Relaxed surfaces of Sn3Te4 (R-3m)

Miller indices refer to the conventional cell with roughly a = 4.3 Å, c = 41.0 Å. A slab's termination, or an adsorbate's site, needn't be the most stable one. Unless it was free, the lattice is the bulk crystal's, which may come from another functional.

A (0001) slab (3 Sn and 4 Te atoms), relaxed in PBEsol:
7
Lattice="4.2661 0 0 -2.1331 3.6946 0 0 0 25.3087" pbc="T T F"
Te 0 0 7.183
Sn 0 2.463 8.798
Te 2.133 1.232 10.838
Sn 0 0 12.654
Te 0 2.463 14.471
Sn 2.133 1.232 16.511
Te 0 0 18.126

A (1 0 -1 10) slab (12 Sn and 16 Te atoms), relaxed in PBEsol:
28
Lattice="4.2661 0 0 0 18.3851 0 0 0 24.4108" pbc="T T F"
Te 0 3.763 7.009
Sn 2.133 1.799 7.597
Te 0 17.683 7.717
Te 0 13.504 8.341
Sn 2.133 15.652 8.485
Te 0 9.472 8.762
Sn 2.133 11.363 9.157
Te 2.133 6.712 9.676
Sn 0 4.659 9.804
Te 2.133 2.229 10.499
Sn 0 0.01 10.675
Te 2.133 16.187 11.324
Sn 0 13.851 11.743
Te 2.133 11.763 11.983
Te 0 9.097 12.428
Sn 2.133 7.008 12.668
Te 0 4.672 13.087
Sn 2.133 2.465 13.735
Te 0 0.246 13.912
Sn 2.133 16.201 14.606
Te 0 14.148 14.735
Sn 0 9.497 15.254
Te 2.133 11.388 15.649
Sn 0 5.207 15.926
Te 2.133 7.356 16.07
Te 2.133 3.177 16.694
Sn 0 0.676 16.814
Te 2.133 17.097 17.402
